Relaxed surfaces of H2Si5Ge2 (Cm)

Miller indices refer to the conventional cell with roughly a = 33.6 Å, b = 3.9 Å, c = 17.8 Å, beta = 78.2°. A slab's termination, or an adsorbate's site, needn't be the most stable one. Unless it was free, the lattice is the bulk crystal's, which may come from another functional.

A (001) slab (12 Ge, 12 H and 30 Si atoms), relaxed in r2SCAN+D4 with the first 30 atoms held:
54
Lattice="3.8842 0 0 -1.9421 16.8196 0 0 0 30.5458" pbc="T T F"
Si 1.942 1.14 11.569
Si 0 4.51 11.585
Si 1.942 7.868 11.585
Si 0 11.233 11.581
Si 1.942 14.593 11.602
Ge 0 2.263 12.377
Ge 1.942 5.629 12.391
Ge 0 8.99 12.384
Ge 1.942 12.35 12.396
Ge 0 15.721 12.397
Ge 0 2.265 14.822
Ge 1.942 5.628 14.834
Ge 0 8.989 14.829
Ge 1.942 12.351 14.842
Ge 0 15.72 14.844
Si 0 0.027 15.638
Si 1.942 3.384 15.632
Si 0 6.748 15.64
Si 1.942 10.106 15.636
Si 0 13.474 15.65
Si 0 0.044 17.979
Si 1.942 3.389 17.979
Si 0 6.745 17.987
Si 1.942 10.095 17.98
Si 0 13.449 17.996
Si 1.942 1.154 18.73
Si 0 4.504 18.726
Si 1.942 7.86 18.733
Si 0 11.208 18.725
Ge 1.942 14.599 18.791
H 1.942 3.384 6.997
H 0 6.693 6.953
H 1.942 10.173 6.974
H 0.001 13.499 7.008
H -1.941 16.818 6.996
Si 0 6.708 8.447
Si 0.001 0.014 8.491
Si 1.942 3.375 8.493
Si 1.942 10.154 8.469
Si 0.001 13.493 8.503
Si 1.942 1.135 9.226
Si 0 4.492 9.237
Ge 1.942 7.87 9.199
Si 0 11.252 9.234
Si 1.943 14.604 9.254
H 1.942 1.161 20.225
H 0 4.499 20.221
H 1.942 7.865 20.228
H 0 11.188 20.219
Si 1.943 14.835 21.184
H 1.943 16.308 21.428
H 0.001 12.532 22.214
Si 0.001 14.018 22.208
H 0.001 14.468 23.629
